Relaxed structures: amorphous SiO2/HfO2 with an oxide layer of 75% Ho and 25% W

Each slab has the added oxide between SiO2 below and HfO2 above. Learned potentials melted, quenched and relaxed it. DFT then relaxed only its middle, for up to 12 steps.

A slab (Hf24Ho6O111Si24W2), relaxed in r2SCAN:
167
Lattice="10.5 0 0 0 10.5 0 0 0 30" pbc="T T F"
O 4.413 2.258 5.437
O 3.94 5.146 5.488
O 2.058 3.404 5.626
O 4.41 7.723 5.742
O 5.436 10.142 5.829
O 2.868 0.084 5.898
O 1.858 6.798 5.897
O 9.622 7.086 5.946
Si 3.628 3.621 5.971
O 0.536 1.276 6.135
O 7.02 7.79 6.103
Si 4.308 0.776 6.186
Si 3.434 6.524 6.223
O 0.703 9.109 6.316
Si 5.616 8.594 6.393
O 10.113 3.799 6.467
Si 0.883 2.815 6.555
O 7.891 5.193 6.576
Si 0.564 7.515 6.573
Si 1.424 10.497 6.635
Si 8.194 6.815 6.697
Si 8.693 3.921 7.24
O 8.135 2.381 7.288
O 3.928 3.719 7.56
O 4.317 1.161 7.778
O 3.536 6.479 7.833
O 5.439 8.671 8.009
O 1.507 2.741 8.072
O 0.491 7.145 8.17
O 1.609 0.13 8.257
O 6.822 0.281 8.306
O 8.406 7.182 8.277
Si 4.563 2.6 8.515
Si 7.302 1.797 8.572
O 6.127 2.892 8.613
O 8.848 4.271 8.801
Si 1.221 1.483 9.059
O 10.125 1.45 9.218
Si 9.74 7.282 9.216
Si 6.03 9.64 9.16
Si 4.051 6.452 9.346
O 5.561 5.851 9.555
O 4.044 2.698 10.028
O 9.799 8.681 10.032
O 7.833 1.73 10.114
O 2.975 5.513 10.093
O 7.043 8.835 10.108
O 4.82 10.201 10.125
O 4.098 7.799 10.289
Si 8.907 4.576 10.369
O 9.637 6.061 10.358
O 1.823 1.617 10.539
Si 9.37 1.735 10.61
O 7.393 4.551 10.982
O 9.652 3.289 11.105
Si 6.126 5.553 11.062
Si 4.319 9.106 11.228
Si 3.086 2.35 11.301
O 9.712 0.433 11.533
Si 9.779 9.299 11.543
Si 3.168 5.254 11.681
Si 7.002 8.385 11.658
O 6.835 6.816 11.79
O 2.589 3.779 11.979
O 4.805 5.202 11.967
O 3.006 9.181 12.165
O 0.506 8.552 12.282
O 8.373 8.91 12.332
O 5.631 9.054 12.272
O 3.707 1.417 12.417
O 2.41 6.503 12.424
Si 1.965 8.032 12.819
O 0.709 0.79 13.774
Ho 2.924 0.479 14.212
O 2.058 8.24 14.383
Ho 6.539 10.389 14.572
O 8.643 1.084 14.675
O 4.545 9.915 14.98
O 6.833 8.481 15.145
O 3.467 2.546 15.244
W 10.309 0.395 15.256
O 3.914 5.463 15.527
O 9.846 9.151 15.489
O 6.141 3.505 15.668
W 4.424 3.83 16
O 1.601 0.148 16.07
Ho 4.884 7.852 16.099
Ho 1.123 7.958 16.355
Ho 7.991 2.403 16.496
O 6.647 0.756 16.556
Ho 8.221 7.719 16.568
O 6.511 6.32 16.697
O 9.983 6.424 16.654
O 9.951 1.384 16.795
O 3.057 8.607 17.017
O 4.183 3.813 17.817
O 8.243 4.199 18.049
O 5.468 8.874 17.995
Hf 2.725 10.348 17.984
O 0.778 9.274 18.18
O 8.289 9.426 18.216
O 4.477 1.003 18.398
O 1.216 4.216 18.354
O 1.37 6.741 18.382
Hf 6.403 0.125 18.513
O 8.122 1.514 18.532
Hf 10.043 5.495 18.535
Hf 6.582 5.593 18.534
O 4.608 6.425 18.492
O 1.271 1.252 18.601
O 8.252 6.766 18.609
Hf 9.92 0.278 18.762
Hf 2.884 5.406 18.857
O 6.24 3.907 19.685
O 2.998 9.218 19.687
Hf 4.765 8.056 19.828
Hf 4.565 2.522 19.886
Hf 1.204 2.796 19.915
Hf 8.114 2.963 19.92
Hf 1.175 8.128 19.927
O 9.858 4.001 20.039
Hf 8.192 8.239 20.007
O 3.019 3.972 20.181
O 6.455 9.301 20.206
O 6.33 1.453 20.322
O 6.427 6.735 20.327
O 10.078 6.732 20.294
O 9.925 9.331 20.27
O 9.907 1.524 20.376
O 2.902 6.752 20.414
O 2.909 1.517 20.471
O 1.173 2.645 22.032
O 4.674 2.643 22.03
O 8.175 2.643 22.03
O 1.173 7.896 22.04
O 4.673 7.894 22.034
O 8.178 7.892 22.037
O 1.176 0.118 22.229
O 4.676 0.117 22.227
O 8.18 0.116 22.23
O 1.176 5.37 22.232
O 4.674 5.369 22.231
O 8.177 5.367 22.23
Hf 2.926 1.232 22.515
Hf 6.428 1.23 22.514
Hf 9.927 1.232 22.516
Hf 2.925 6.484 22.523
Hf 6.427 6.481 22.521
Hf 9.926 6.484 22.524
Hf 1.175 3.896 23.618
Hf 4.675 3.893 23.616
Hf 8.176 3.893 23.616
Hf 1.176 9.148 23.622
Hf 4.676 9.146 23.619
Hf 8.178 9.146 23.62
O 2.928 2.601 23.986
O 6.426 2.602 23.984
O 9.923 2.6 23.989
O 2.924 5.042 24.046
O 6.426 5.042 24.044
O 9.926 5.041 24.046
O 2.931 7.852 23.994
O 6.423 7.853 23.989
O 9.924 7.851 23.998
O 2.925 10.294 24.042
O 6.428 10.294 24.041
O 9.928 10.293 24.045

A slab (Hf24Ho6O111Si24W2), relaxed in r2SCAN:
167
Lattice="10.5 0 0 0 10.5 0 0 0 30" pbc="T T F"
O 0.461 9.756 5.359
O 0.655 1.933 5.464
O 9.621 7.134 5.554
O 3.019 0.403 5.791
O 9.746 4.379 5.858
Si 1.363 0.512 5.968
O 8.379 9.39 6.042
Si 9.87 8.713 6.052
Si 10.28 2.947 6.449
Si 9.252 5.818 6.502
O 5.738 10.232 6.471
Si 4.124 10.233 6.849
O 7.651 5.815 6.907
O 3.642 8.702 6.91
O 8.962 2.128 6.987
O 4.944 6.432 6.985
Si 7.14 9.61 7.099
O 2.16 6.698 7.448
O 0.056 8.493 7.505
O 1.25 0.537 7.584
Si 3.674 7.267 7.62
Si 6.43 6.566 7.7
O 0.745 3.134 7.764
O 6.796 8.162 7.763
O 10.139 5.967 7.858
Si 0.728 7.141 8.101
O 7.773 0.113 8.213
O 4.055 0.388 8.342
Si 8.644 1.46 8.439
Si 0.999 1.764 8.621
O 6.143 5.999 9.221
O 3.961 7.389 9.215
O 10.069 1.336 9.296
O 2.416 2.228 9.267
O 7.727 2.429 9.347
Si 3.368 0.989 9.683
O 0.894 7.294 9.723
Si 5.057 6.677 10.193
O 2.192 0.253 10.624
O 4.523 1.353 10.755
O 0.638 4.961 10.875
Si 7.686 2.573 10.955
O 5.679 7.907 11.03
O 4.689 5.478 11.205
Si 0.742 6.58 11.186
O 6.384 3.429 11.336
O 8.997 3.399 11.445
O 7.629 1.08 11.611
O 1.016 2.537 11.767
Si 0.003 3.821 11.851
Si 1.562 1.008 11.954
O 2.132 6.87 12.068
O 10.001 7.027 12.105
Si 5.648 4.568 12.2
Si 4.344 0.864 12.305
O 4.152 9.755 12.268
Si 5.277 8.606 12.412
O 0.577 0.083 12.732
O 2.924 1.46 12.874
O 6.633 9.335 12.926
Si 7.046 0.441 12.996
O 6.762 5.453 13.019
O 5.604 1.217 13.217
O 0.011 4.41 13.346
O 4.494 7.468 13.317
O 4.653 4.044 13.356
Si 2.86 7.066 13.496
Ho 8.901 6.013 13.635
Ho 2.527 3.561 14.061
O 8.032 0.674 14.194
O 2.997 5.75 14.444
O 2.168 8.204 14.436
Ho 0.214 9.473 14.451
O 9.099 8.118 14.639
Ho 5.375 5.714 14.879
O 7.287 6.609 15.337
O 1.105 2.911 15.531
O 3.687 2.473 15.64
O 10.203 5.726 15.697
Si 8.04 7.907 15.861
O 9.981 0.312 16.042
O 8.369 3.264 15.958
O 4.851 8.041 16.115
Ho 7.838 0.884 16.261
O 5.907 4.246 16.322
O 7.285 9.216 16.402
Hf 2.937 8.193 16.494
O 2.646 10.241 16.476
O 5.528 0.579 16.578
Hf 10.245 3.652 16.576
O 0.734 8.513 16.642
W 3.993 1.577 17.14
Si 7.229 3.803 17.069
W 0.099 6.811 17.131
O 2.054 6.447 17.217
O 8.902 7.486 17.221
Hf 0.921 0.43 17.379
Hf 5.635 9.175 17.733
O 2.308 1.754 18.003
O 7.257 2.393 17.963
O 7.879 4.944 18.007
O 0.147 5.042 18.028
O 10.325 2.244 18.083
O 4.601 2.757 18.318
O 3.843 8.131 18.401
O 4.274 0.082 18.53
O 6.711 7.691 18.832
O 0.344 7.285 19.026
Hf 1.75 5.543 19.243
O 7.075 10.426 19.206
O 0.544 10.442 19.266
O 3.724 5.509 19.402
Hf 7.151 5.752 19.696
Hf 7.186 1.91 19.92
Hf 0.503 2.039 20.022
O 1.632 3.756 20.013
O 6.404 3.883 20.124
Hf 3.917 7.478 20.299
Hf 3.819 0.09 20.407
Ho 4.197 3.577 20.356
Hf 0.475 8.675 20.459
Hf 7.325 8.756 20.478
O 2.48 9.129 20.571
O 9.069 1.786 20.686
O 8.561 6.597 20.72
O 5.225 9.134 20.654
O 5.367 1.485 20.841
O 9.162 9.32 20.788
O 2.245 1.35 20.874
O 5.618 6.507 20.904
O 1.993 6.709 20.872
O 0.302 2.685 22.493
O 3.799 2.687 22.49
O 7.3 2.688 22.49
O 0.304 7.938 22.486
O 3.802 7.937 22.488
O 7.304 7.938 22.487
O 0.301 0.158 22.686
O 3.801 0.16 22.683
O 7.303 0.162 22.684
O 0.298 5.41 22.687
O 3.802 5.41 22.686
O 7.299 5.41 22.685
Hf 2.051 1.274 22.974
Hf 5.552 1.274 22.972
Hf 9.053 1.275 22.976
Hf 2.05 6.524 22.97
Hf 5.551 6.525 22.971
Hf 9.049 6.524 22.973
Hf 0.3 3.938 24.076
Hf 3.8 3.937 24.075
Hf 7.298 3.938 24.075
Hf 0.301 9.185 24.074
Hf 3.801 9.188 24.072
Hf 7.302 9.188 24.072
O 2.051 2.642 24.447
O 5.55 2.641 24.445
O 9.052 2.643 24.447
O 2.05 7.892 24.441
O 5.553 7.893 24.443
O 9.051 7.893 24.444
O 2.05 5.083 24.498
O 5.55 5.084 24.499
O 9.047 5.083 24.501
O 2.052 10.333 24.5
O 5.55 10.334 24.497
O 9.05 10.334 24.502

A slab (Hf24Ho6O111Si24W2), relaxed in r2SCAN:
167
Lattice="10.5 0 0 0 10.5 0 0 0 30" pbc="T T F"
O 3.448 8.718 5.331
O 0.634 7.739 5.486
O 6.03 9.548 5.46
O 8.596 8.468 5.819
O 4.009 0.845 5.927
Si 4.506 9.771 6.042
O 7.993 0.663 6.092
Si 2.166 7.961 6.057
O 9.42 3.087 6.211
Si 7.485 9.611 6.233
O 9.349 5.873 6.302
O 2.666 6.396 6.283
O 3.148 3.468 6.394
Si 9.773 7.464 6.375
O 10.472 0.589 6.477
Si 9.185 1.55 6.77
Si 3.411 1.947 6.99
Si 9.834 4.478 7.016
Si 2.521 4.906 6.991
O 0.948 4.583 7.165
O 1.863 9.152 7.171
Si 1.078 0.036 7.532
O 2.069 1.305 7.648
O 4.611 9.432 7.64
O 7.209 9.273 7.796
O 10.144 7.732 7.952
O 4.399 2.02 8.287
O 3.348 5.159 8.348
O 8.902 1.745 8.37
O 9.188 4.302 8.504
Si 5.838 8.989 8.594
O 0.243 10.16 8.872
O 5.655 7.423 8.983
Si 8.754 3.016 9.308
Si 10.173 8.66 9.344
O 7.195 3.237 9.637
Si 4.045 2.165 9.897
Si 2.959 4.872 9.883
O 5.828 9.91 9.915
O 2.874 3.261 10.079
O 1.502 5.369 10.249
O 0.565 7.737 10.344
O 8.863 8.968 10.3
O 3.641 0.673 10.441
Si 5.086 7.023 10.493
O 4.092 5.745 10.647
O 9.559 2.978 10.712
O 5.128 2.84 10.967
O 4.122 8.352 11.034
Si 4.585 9.955 10.962
Si 6.723 3.016 11.151
Si 0.768 6.399 11.263
O 6.252 6.77 11.481
O 9.894 5.518 11.572
O 7.253 1.608 11.738
Si 9.345 4.054 11.899
Si 8.913 8.956 11.97
O 7.626 4.144 12.07
O 10.373 9.589 12.324
O 5.228 10.335 12.391
O 0.848 1.553 12.481
O 1.674 6.732 12.536
O 8.73 7.531 12.634
Si 6.664 0.501 12.758
O 2.481 9.85 12.756
O 7.804 9.88 12.756
Si 1.043 10.481 12.915
Ho 7.194 6.302 13.237
O 10.021 3.566 13.283
Ho 3.144 7.99 13.358
O 6.336 1.282 14.145
O 5.249 7.334 14.053
W 0.467 2.229 14.253
O 0.776 0.346 14.524
O 1.973 2.907 14.879
O 10.075 6.4 14.917
O 7.716 4.905 15.337
O 7.446 7.497 15.392
Si 5.865 7.965 15.424
O 5.776 9.589 15.418
Si 5.689 0.707 15.53
O 9.703 2.195 15.505
O 2.62 8.303 15.598
O 4.093 0.991 15.89
W 8.843 6.288 16.089
O 6.565 1.393 16.676
Ho 8.081 3.114 16.652
Ho 3.052 6.27 16.742
O 5.06 7.433 16.686
Hf 2.823 9.993 16.721
O 4.32 4.439 16.776
Hf 2.806 2.925 16.899
O 1.654 4.529 16.947
O 1.69 1.102 17.073
O 9.383 4.897 17.238
O 9.432 7.454 17.402
O 4.141 9.847 18.24
O 9.569 2.653 18.401
O 4.144 2.671 18.505
O 1.684 9.467 18.458
O 6.864 3.114 18.577
O 6.694 6.089 18.615
O 3.971 6.264 18.642
O 1.31 6.415 18.611
Hf 0.366 4.467 18.669
Hf 5.26 4.557 18.711
O 6.885 9.732 18.717
O 9.66 9.913 18.681
Ho 5.647 1.034 18.767
O 1.625 2.839 18.777
Ho 5.493 8.027 18.808
Hf 0.276 1.068 18.884
Hf 0.139 8.131 18.896
O 9.244 4.719 19.984
Hf 8.142 2.87 20.185
Hf 2.715 6.324 20.237
O 9.186 7.882 20.211
Hf 2.911 9.754 20.187
Hf 8.158 9.839 20.186
Hf 2.99 2.701 20.283
O 4.007 4.481 20.334
Hf 7.871 6.243 20.253
O 4.017 0.944 20.409
O 9.303 1.157 20.394
O 3.931 8.075 20.387
O 1.465 0.943 20.549
O 6.819 1.137 20.613
O 1.431 4.615 20.593
O 6.727 4.512 20.718
O 6.724 7.977 20.695
O 1.397 8.061 20.652
O 2.605 2.797 22.319
O 7.854 2.787 22.32
O 2.607 6.285 22.314
O 7.856 6.289 22.317
O 2.607 9.788 22.318
O 7.857 9.783 22.319
O 0.077 2.791 22.51
O 5.329 2.786 22.513
O 0.08 6.289 22.507
O 5.331 6.286 22.51
O 0.082 9.791 22.513
O 5.331 9.785 22.51
Hf 1.195 1.042 22.803
Hf 6.446 1.036 22.804
Hf 1.198 4.54 22.8
Hf 6.446 4.537 22.803
Hf 1.198 8.037 22.798
Hf 6.449 8.036 22.803
Hf 3.861 2.788 23.901
Hf 9.111 2.788 23.903
Hf 3.862 6.285 23.899
Hf 9.114 6.287 23.9
Hf 3.862 9.785 23.901
Hf 9.112 9.786 23.902
O 2.568 1.043 24.272
O 5.008 1.034 24.326
O 7.818 1.037 24.273
O 10.259 1.039 24.328
O 2.57 4.543 24.276
O 5.011 4.536 24.327
O 7.821 4.54 24.273
O 10.262 4.538 24.326
O 2.57 8.037 24.27
O 5.011 8.035 24.327
O 7.821 8.038 24.277
O 10.262 8.036 24.323

A slab (Hf24Ho6O111Si24W2), relaxed in r2SCAN:
167
Lattice="10.5 0 0 0 10.5 0 0 0 29" pbc="T T F"
O 6.463 9.793 5.016
O 0.962 0.732 5.069
O 8.982 10.395 5.077
O 3.79 0.089 5.298
O 9.45 2.54 5.318
O 8.366 7.775 5.254
O 7.145 3.904 5.397
O 9.337 5.275 5.627
Si 7.912 9.303 5.595
Si 9.97 1.032 5.677
O 4.889 5.607 5.7
O 4.597 8.189 5.744
Si 2.286 0.317 5.933
O 4.737 3.018 5.94
Si 5.062 9.721 5.854
Si 8.681 3.822 5.965
Si 5.747 4.28 6.131
Si 9.066 6.73 6.309
Si 4.341 6.861 6.605
O 0.046 7.358 6.639
O 1.889 9.407 6.645
O 2.49 1.681 6.807
O 2.732 6.909 6.95
Si 3.699 2.698 7.13
Si 1.471 7.931 7.202
O 7.829 9.237 7.229
O 9.979 0.842 7.293
O 5.452 10.163 7.393
O 8.748 3.639 7.584
O 8.011 6.479 7.568
O 3.157 4.156 7.67
O 6.177 4.528 7.682
O 5.326 6.929 7.914
O 4.516 2.015 8.348
O 0.675 4.201 8.309
Si 6.609 5.971 8.289
Si 6.807 9.943 8.283
O 7.617 0.825 8.664
Si 9.253 0.772 8.717
O 1.168 8.036 8.761
Si 9.721 3.652 8.92
Si 2.158 4.326 8.956
O 9.6 9.838 9.372
O 9.872 2.078 9.456
O 6.481 9.191 9.66
Si 0.401 8.946 9.833
Si 4.282 2.471 9.869
O 2.669 3.031 9.92
O 2.377 5.636 9.889
O 6.671 5.81 9.888
O 9.27 4.403 10.253
O 5.335 3.555 10.444
O 1.435 9.996 10.371
O 4.233 1.193 10.812
O 10.27 7.874 10.879
Si 5.829 5.012 11.028
Si 6.558 9.153 11.273
Ho 2.088 1.089 11.408
O 4.508 5.819 11.423
Si 2.908 6.024 11.4
O 7.681 8.066 11.685
O 2.741 7.57 11.871
O 5.126 8.803 11.871
O 7.018 0.11 11.958
Si 9.253 8.188 12.071
Ho 8.711 3.916 12.293
O 6.729 4.808 12.347
O 2.181 4.951 12.399
O 9.104 1.823 12.464
O 9.475 9.713 12.579
Si 3.685 8.682 12.659
O 3.113 10.193 12.687
Si 8.43 0.433 12.855
O 3.002 2.42 12.9
Ho 4.938 1.27 12.985
O 9.556 7.044 13.178
Si 2.681 3.862 13.523
O 6.533 2.544 13.878
O 4.087 4.337 14.195
O 3.99 8.262 14.177
O 9.031 4.684 14.306
O 7.947 0.294 14.394
O 1.598 3.697 14.743
Ho 6.213 4.615 14.703
O 5.292 0.542 14.932
W 9.201 6.771 15.008
O 7.481 6.579 15.326
W 6.863 1.373 15.531
O 2.259 6.502 15.463
O 9.626 8.367 15.628
O 8.36 2.395 15.933
Ho 10.115 3.684 15.942
Hf 3.075 8.113 15.921
O 1.752 9.553 16.063
Ho 3.057 4.738 16.167
O 10.263 5.892 16.206
O 5.035 5.819 16.269
O 5.823 2.905 16.363
O 6.763 0.304 17.07
Hf 0.423 9.312 17.478
O 9.837 0.432 17.834
O 1.521 4.502 17.766
O 4.213 8.118 17.757
O 1.655 7.521 17.854
O 9.407 4.367 17.968
O 4.08 4.26 18.129
O 9.622 7.8 18.125
O 4.471 0.871 18.215
Hf 5.391 6.132 18.165
Hf 0.22 6.005 18.335
Hf 5.495 2.729 18.356
Hf 5.636 9.611 18.383
O 6.678 7.647 18.497
O 6.561 4.658 18.804
O 7.273 2.252 19.117
O 1.837 9.739 19.087
Hf 8.733 0.795 19.429
O 1.827 2.387 19.458
Hf 2.824 7.826 19.501
Hf 2.975 0.833 19.62
Hf 8.345 4.055 19.55
Hf 2.636 4.185 19.552
Hf 8.344 8.021 19.607
O 7.196 9.841 19.569
O 1.61 6.025 19.889
O 4.231 6.281 19.867
O 9.251 6.037 19.982
O 4.306 9.471 20.032
O 9.582 2.523 20.11
O 4.317 2.625 20.095
O 9.629 9.532 20.119
O 3.094 0.808 21.702
O 8.347 0.814 21.688
O 3.095 4.298 21.709
O 8.348 4.31 21.688
O 3.097 7.796 21.701
O 8.35 7.808 21.685
O 0.372 0.81 21.898
O 5.618 0.81 21.886
O 0.373 4.308 21.901
O 5.62 4.308 21.891
O 0.376 7.811 21.892
O 5.621 7.806 21.882
Hf 4.5 2.558 22.188
Hf 9.757 2.56 22.18
Hf 4.503 6.056 22.187
Hf 9.758 6.06 22.176
Hf 4.505 9.556 22.179
Hf 9.759 9.56 22.177
Hf 1.84 0.806 23.289
Hf 7.088 0.811 23.271
Hf 1.838 4.305 23.293
Hf 7.092 4.311 23.273
Hf 1.84 7.805 23.287
Hf 7.091 7.81 23.268
O 8.379 2.564 23.645
O 8.38 6.064 23.64
O 3.131 9.552 23.65
O 8.379 9.561 23.638
O 0.688 2.558 23.717
O 3.131 2.551 23.666
O 5.94 2.56 23.707
O 0.687 6.06 23.713
O 3.13 6.055 23.661
O 5.94 6.063 23.707
O 0.689 9.558 23.714
O 5.94 9.56 23.701

A slab (Hf24Ho6O111Si24W2), relaxed in r2SCAN:
167
Lattice="10.5 0 0 0 10.5 0 0 0 30" pbc="T T F"
O 3.967 4.629 5.374
O 3.258 1.998 5.609
O 1.226 3.705 5.665
O 4.621 7.228 5.707
Si 2.859 3.557 5.969
O 6.643 5.344 6.037
Si 5.016 5.669 6.121
O 9.648 1.973 6.437
O 9.304 4.615 6.417
O 6.356 9.007 6.371
O 3.869 9.921 6.426
O 8.404 7.239 6.475
Si 10.417 3.417 6.648
Si 4.815 8.59 6.641
O 8.76 9.915 6.598
Si 8.084 5.656 6.802
Si 3.644 0.997 6.856
Si 7.81 8.662 7.003
Si 8.967 0.831 7.386
O 5.014 1.647 7.445
O 2.965 3.715 7.58
O 4.716 5.544 7.699
O 7.546 1.38 7.944
O 2.458 1.23 7.998
O 0.539 3.223 8.166
O 4.599 8.04 8.17
O 8.011 5.58 8.43
O 2.336 6.853 8.354
Si 2.073 2.758 8.533
Si 6.07 1.26 8.592
Si 3.93 6.607 8.597
O 7.625 8.585 8.636
O 9.85 0.458 8.681
O 5.637 10.237 8.96
O 10.43 6.488 9.154
O 0.984 8.976 9.246
Si 1.238 7.393 9.477
Si 8.949 5.878 9.698
Si 6.644 9.266 9.743
Si 0.267 10.284 9.843
O 6.006 2.266 9.852
O 4.689 6.19 10.018
O 2.265 3.072 10.098
O 1.342 0.771 10.478
O 9.37 4.621 10.609
O 7.701 6.602 10.589
Si 6.05 6.746 10.749
O 5.779 8.313 10.694
O 7.514 10.044 10.824
O 3.878 1.356 11.047
O 1.761 7.124 10.991
O 9.985 9.722 11.148
Si 2.326 1.834 11.193
Si 5.173 2.303 11.244
O 4.779 3.867 11.591
Si 8.62 9.852 11.973
Si 9.782 4.485 12.182
O 5.862 6.229 12.294
O 0.743 5.133 12.388
O 5.993 1.799 12.508
Si 1.753 6.394 12.463
O 9.838 2.904 12.555
Si 4.701 5.091 12.627
O 2.008 2.116 12.716
O 3.244 5.733 12.691
O 8.399 0.73 12.761
O 8.685 5.149 13.116
O 8.639 8.679 13.117
Si 9.131 1.885 13.56
O 1.403 7.37 13.689
Ho 7.759 6.827 13.821
O 4.303 9.083 13.985
O 5.285 4.643 14.097
Ho 5.982 2.517 14.381
O 10.146 1.058 14.541
O 8.146 2.576 14.678
Ho 1.833 1.607 14.769
O 1.64 10.024 14.9
O 3.762 2.885 15.066
Ho 10.057 9.159 15.142
O 5.972 0.584 15.337
O 6.687 8.159 15.261
W 5.418 9.391 15.287
O 3.811 6.349 15.377
Ho 2.503 8.139 15.385
O 9.161 6.97 15.556
W 4.001 4.625 15.786
Ho 9.237 1.73 16.446
O 0.747 2.524 16.539
O 8.651 10.101 16.617
O 4.317 9.068 16.674
O 0.859 8.485 16.828
Si 9.418 6.118 16.93
O 5.327 4.415 16.961
O 2.721 4.459 16.998
O 0.363 5.403 17.085
O 8.324 4.897 17.224
Hf 1.016 3.77 18.186
O 9.19 7.25 18.205
O 6.225 0.02 18.343
Hf 7.993 9.358 18.447
O 2.843 2.447 18.484
O 9.545 2.365 18.518
O 6.315 8 18.513
O 2.787 10.298 18.507
O 2.998 7.748 18.557
O 6.324 2.896 18.71
Hf 1.247 9.023 18.701
Hf 4.309 3.795 18.801
Hf 4.58 9.279 18.805
O 9.943 9.952 18.811
Hf 8.162 3.871 18.991
O 2.422 4.801 19.431
O 10.078 4.738 19.482
O 4.819 5.551 19.694
Hf 6.308 1.329 20.04
O 7.989 0.158 20.083
Hf 2.724 1.223 20.087
O 7.754 5.449 20.132
Hf 2.967 6.54 20.083
Hf 9.609 6.547 20.092
Hf 6.326 6.843 20.118
Hf 9.91 1.074 20.154
O 4.578 0.185 20.29
O 0.986 7.535 20.295
O 0.998 2.512 20.442
O 1.156 10.454 20.436
O 4.485 2.737 20.538
O 8.091 7.974 20.538
O 8.056 2.62 20.641
O 4.578 7.984 20.575
O 2.79 1.494 22.216
O 6.287 1.496 22.214
O 9.786 1.494 22.211
O 2.79 6.744 22.214
O 6.283 6.745 22.216
O 9.788 6.743 22.212
O 2.791 4.021 22.407
O 6.285 4.022 22.409
O 9.79 4.019 22.407
O 2.79 9.271 22.408
O 6.286 9.273 22.406
O 9.788 9.271 22.407
Hf 1.04 2.905 22.695
Hf 4.537 2.904 22.699
Hf 8.037 2.906 22.696
Hf 1.038 8.157 22.693
Hf 4.538 8.154 22.697
Hf 8.037 8.157 22.696
Hf 2.79 0.24 23.799
Hf 6.289 0.242 23.798
Hf 9.789 0.244 23.796
Hf 2.79 5.491 23.798
Hf 6.287 5.49 23.8
Hf 9.789 5.491 23.795
O 1.034 1.537 24.168
O 4.542 1.535 24.174
O 8.04 1.535 24.171
O 1.041 4.343 24.222
O 4.536 4.341 24.229
O 8.037 4.341 24.222
O 1.035 6.785 24.165
O 4.538 6.784 24.172
O 8.04 6.782 24.166
O 1.041 9.595 24.22
O 4.539 9.592 24.225
O 8.037 9.593 24.222
